Relaxed surfaces of ScSb5O14 (P-1)

Miller indices refer to the conventional cell with roughly a = 9.2 Å, b = 4.8 Å, c = 5.5 Å, alpha = 90.0°, beta = 92.7°, gamma = 74.9°. A slab's termination, or an adsorbate's site, needn't be the most stable one. Unless it was free, the lattice is the bulk crystal's, which may come from another functional.

A (100) slab with H2O added as an adsorbate (2 H, 29 O, 10 Sb and 2 Sc atoms), relaxed in r2SCAN with the first 14 atoms held:
43
Lattice="7.247 0 0 -1.0053 7.3102 0 0 0 23.6898" pbc="T T F"
O 2.312 5.913 6.438
O 4.521 3.845 6.496
O 4.809 0.829 7.026
O 3.313 3.213 6.96
Sb 2.874 0.375 7.191
O 0.274 4.051 7.288
O 5.924 6.329 7.326
Sb 2.125 4.603 7.835
Sb 5.738 4.486 8.009
Sb 6.299 0.641 8.141
O 0.759 1.295 8.529
O 3.934 4.979 8.831
O 1.514 6.321 8.8
O 5.662 2.629 8.889
O 3.242 1.6 9.722
O 1.55 3.923 9.686
O 6.305 5.195 9.824
O 5.629 0.243 9.934
Sc 1.421 1.955 10.355
Sb 4.882 1.986 10.621
Sb 0.868 5.57 10.565
Sc 4.328 5.607 10.832
O 1.145 0.009 11.26
O 6.708 2.371 11.363
O 4.209 3.64 11.507
O 2.504 5.957 11.454
O 0.11 4.921 12.311
O 4.268 1.248 12.374
O 1.828 2.576 12.369
O 5.01 6.239 12.654
Sb -0.55 6.915 13.039
Sb 0.018 3.067 13.171
Sb 3.648 2.906 13.346
O -0.155 1.229 13.865
O 5.485 3.49 13.922
Sb 2.843 7.101 14.067
O 0.879 6.686 14.231
O 2.463 4.289 14.275
O 1.227 3.677 14.718
O 3.433 1.599 14.76
H 2.111 5.517 16.244
O 2.456 6.406 16.428
H 1.683 6.931 16.675

A (100) slab with H2O added as an adsorbate (2 H, 29 O, 10 Sb and 2 Sc atoms), relaxed in r2SCAN with the first 14 atoms held:
43
Lattice="7.247 0 0 -1.0053 7.3102 0 0 0 23.6898" pbc="T T F"
O 2.312 5.913 6.438
O 4.521 3.845 6.496
O 4.809 0.829 7.026
O 3.313 3.213 6.96
Sb 2.874 0.375 7.191
O 0.274 4.051 7.288
O 5.924 6.329 7.326
Sb 2.125 4.603 7.835
Sb 5.738 4.486 8.009
Sb 6.299 0.641 8.141
O 0.759 1.295 8.529
O 3.934 4.979 8.831
O 1.514 6.321 8.8
O 5.662 2.629 8.889
O 1.535 3.918 9.692
O 3.268 1.615 9.8
O 6.308 5.189 9.824
O 5.643 0.264 9.934
Sc 1.42 1.906 10.353
Sb 4.93 2 10.639
Sb 0.865 5.594 10.586
Sc 4.355 5.637 10.821
O 0.119 7.294 11.322
O 6.743 2.392 11.378
O 2.531 5.936 11.417
O 4.292 3.658 11.571
O 1.895 2.582 12.345
O 0.12 4.898 12.343
O 4.345 1.295 12.439
O 5.004 6.38 12.556
Sb 0.139 3.052 13.156
Sb -0.521 6.843 13.209
Sb 3.608 2.97 13.337
O -0.115 1.277 13.887
O 5.572 3.566 13.977
O 1.208 6.937 13.978
Sb 3.106 7.272 14.068
O 2.497 4.403 14.208
H 5.699 4.508 14.392
O 1.298 3.748 14.693
O 3.625 1.769 14.815
O 6.159 5.85 14.855
H -0.334 5.771 15.454

A (100) slab with H2O added as an adsorbate (2 H, 29 O, 10 Sb and 2 Sc atoms), relaxed in r2SCAN with the first 14 atoms held:
43
Lattice="7.247 0 0 -1.0053 7.3102 0 0 0 23.6898" pbc="T T F"
O 2.312 5.913 6.438
O 4.521 3.845 6.496
O 4.809 0.829 7.026
O 3.313 3.213 6.96
Sb 2.874 0.375 7.191
O 0.274 4.051 7.288
O 5.924 6.329 7.326
Sb 2.125 4.603 7.835
Sb 5.738 4.486 8.009
Sb 6.299 0.641 8.141
O 0.759 1.295 8.529
O 3.934 4.979 8.831
O 1.514 6.321 8.8
O 5.662 2.629 8.889
O 1.54 3.922 9.692
O 3.253 1.604 9.772
O 6.31 5.191 9.823
O 5.633 0.256 9.931
Sc 1.418 1.928 10.362
Sb 4.906 1.992 10.628
Sb 0.869 5.59 10.58
Sc 4.348 5.625 10.817
O 0.126 7.306 11.301
O 6.72 2.377 11.373
O 2.526 5.947 11.428
O 4.25 3.647 11.534
O 0.11 4.915 12.334
O 4.299 1.277 12.421
O 1.861 2.592 12.365
O 5.006 6.347 12.575
Sb -0.519 6.857 13.148
Sb 0.072 3.047 13.165
Sb 3.633 2.984 13.349
O -0.129 1.241 13.887
O 5.532 3.56 13.934
O 1.148 6.881 14.033
Sb 3.053 7.27 14.044
O 2.468 4.389 14.229
H 5.805 4.862 14.593
O 1.249 3.758 14.697
O 3.57 1.741 14.803
O 6.181 5.778 14.918
H -0.241 5.586 15.393

A (100) slab with NH3 added as an adsorbate (3 H, 1 N, 28 O, 10 Sb and 2 Sc atoms), relaxed in r2SCAN with the first 14 atoms held:
44
Lattice="7.247 0 0 -1.0053 7.3102 0 0 0 23.6898" pbc="T T F"
O 2.312 5.913 6.438
O 4.521 3.845 6.496
O 4.809 0.829 7.026
O 3.313 3.213 6.96
Sb 2.874 0.375 7.191
O 0.274 4.051 7.288
O 5.924 6.329 7.326
Sb 2.125 4.603 7.835
Sb 5.738 4.486 8.009
Sb 6.299 0.641 8.141
O 0.759 1.295 8.529
O 3.934 4.979 8.831
O 1.514 6.321 8.8
O 5.662 2.629 8.889
O 3.244 1.602 9.715
O 1.548 3.919 9.683
O 6.304 5.196 9.826
O 5.634 0.244 9.935
Sc 1.425 1.95 10.353
Sb 4.884 1.989 10.62
Sb 0.867 5.565 10.562
Sc 4.324 5.612 10.836
O 1.149 0.003 11.274
O 6.716 2.373 11.361
O 2.499 5.949 11.448
O 4.216 3.646 11.51
O 0.118 4.916 12.319
O 4.286 1.249 12.359
O 1.836 2.571 12.369
O 5.009 6.215 12.669
Sb -0.556 6.895 13.043
Sb 0.025 3.057 13.168
Sb 3.657 2.878 13.339
O -0.138 1.22 13.869
O 5.492 3.468 13.937
Sb 2.788 7.039 14.124
O 2.483 4.268 14.289
O 0.819 6.652 14.3
O 1.242 3.661 14.722
O 3.426 1.576 14.764
H 2.024 5.578 16.428
N 2.386 6.528 16.448
H 1.637 7.17 16.691
H 3.137 6.602 17.122

A (100) slab with NH3 added as an adsorbate (3 H, 1 N, 28 O, 10 Sb and 2 Sc atoms), relaxed in r2SCAN with the first 14 atoms held:
44
Lattice="7.247 0 0 -1.0053 7.3102 0 0 0 23.6898" pbc="T T F"
O 2.312 5.913 6.438
O 4.521 3.845 6.496
O 4.809 0.829 7.026
O 3.313 3.213 6.96
Sb 2.874 0.375 7.191
O 0.274 4.051 7.288
O 5.924 6.329 7.326
Sb 2.125 4.603 7.835
Sb 5.738 4.486 8.009
Sb 6.299 0.641 8.141
O 0.759 1.295 8.529
O 3.934 4.979 8.831
O 1.514 6.321 8.8
O 5.662 2.629 8.889
O 3.227 1.594 9.737
O 1.53 3.917 9.675
O 6.306 5.209 9.819
O 5.624 0.238 9.929
Sc 1.402 1.964 10.363
Sb 4.88 1.971 10.612
Sb 0.871 5.57 10.568
Sc 4.35 5.621 10.843
O 1.184 0.024 11.283
O 6.685 2.327 11.395
O 4.214 3.636 11.443
O 2.517 5.909 11.438
O 0.046 4.932 12.302
O 4.169 1.253 12.376
O 1.777 2.768 12.381
O 5.009 6.325 12.665
Sb -0.5 6.887 13.06
Sb -0.055 3.054 13.226
Sb 3.584 3.012 13.267
O -0.038 1.21 13.902
O 5.41 3.375 13.87
Sb 3.925 0.003 14.11
O 3.074 4.699 14.154
O 1.02 6.627 14.171
O 3.244 1.782 14.711
H 0.968 4.691 14.677
O 0.621 3.801 14.867
H 4.356 4.421 15.644
N 3.386 4.727 15.557
H 2.792 4.012 15.981

A (100) slab with NH3 added as an adsorbate (3 H, 1 N, 28 O, 10 Sb and 2 Sc atoms), relaxed in r2SCAN with the first 14 atoms held:
44
Lattice="7.247 0 0 -1.0053 7.3102 0 0 0 23.6898" pbc="T T F"
O 2.312 5.913 6.438
O 4.521 3.845 6.496
O 4.809 0.829 7.026
O 3.313 3.213 6.96
Sb 2.874 0.375 7.191
O 0.274 4.051 7.288
O 5.924 6.329 7.326
Sb 2.125 4.603 7.835
Sb 5.738 4.486 8.009
Sb 6.299 0.641 8.141
O 0.759 1.295 8.529
O 3.934 4.979 8.831
O 1.514 6.321 8.8
O 5.662 2.629 8.889
O 1.536 3.922 9.693
O 3.249 1.603 9.771
O 6.309 5.189 9.825
O 5.629 0.255 9.929
Sc 1.414 1.928 10.369
Sb 4.904 1.993 10.623
Sb 0.867 5.591 10.581
Sc 4.35 5.624 10.817
O 0.119 7.303 11.3
O 6.716 2.37 11.377
O 2.527 5.941 11.426
O 4.241 3.644 11.524
O 0.098 4.92 12.343
O 4.287 1.273 12.41
O 1.851 2.602 12.37
O 4.999 6.357 12.579
Sb 0.053 3.049 13.173
Sb -0.511 6.845 13.155
Sb 3.632 2.986 13.348
O -0.111 1.237 13.905
O 5.515 3.524 13.922
O 1.196 6.89 13.971
Sb 3.078 7.281 14.017
O 2.47 4.386 14.246
O 1.24 3.765 14.705
O 3.571 1.738 14.802
H 5.731 5.021 14.883
N 6.262 5.886 15.079
H -0.098 5.632 15.508
H 5.755 6.528 15.679

A (100) slab (28 O, 10 Sb and 2 Sc atoms), relaxed in r2SCAN with the first 14 atoms held:
40
Lattice="7.247 0 0 -1.0053 7.3102 0 0 0 23.6898" pbc="T T F"
O 2.312 5.913 6.438
O 4.521 3.845 6.496
O 4.809 0.829 7.026
O 3.313 3.213 6.96
Sb 2.874 0.375 7.191
O 0.274 4.051 7.288
O 5.924 6.329 7.326
Sb 2.125 4.603 7.835
Sb 5.738 4.486 8.009
Sb 6.299 0.641 8.141
O 0.759 1.295 8.529
O 3.934 4.979 8.831
O 1.514 6.321 8.8
O 5.662 2.629 8.889
O 3.242 1.594 9.736
O 1.552 3.929 9.689
O 6.306 5.197 9.82
O 5.628 0.241 9.935
Sc 1.415 1.959 10.361
Sb 4.884 1.984 10.621
Sb 0.874 5.579 10.568
Sc 4.344 5.608 10.828
O 1.134 0.013 11.251
O 6.696 2.367 11.368
O 2.518 5.967 11.449
O 4.202 3.634 11.498
O 0.096 4.934 12.3
O 4.247 1.243 12.395
O 1.821 2.586 12.358
O 5.002 6.271 12.663
Sb -0.54 6.93 13.045
Sb 0.017 3.08 13.177
Sb 3.633 2.966 13.353
O -0.17 1.238 13.864
O 5.482 3.519 13.898
Sb 2.892 7.2 14.012
O 2.439 4.359 14.215
O 0.957 6.744 14.151
O 1.235 3.725 14.687
O 3.451 1.663 14.757
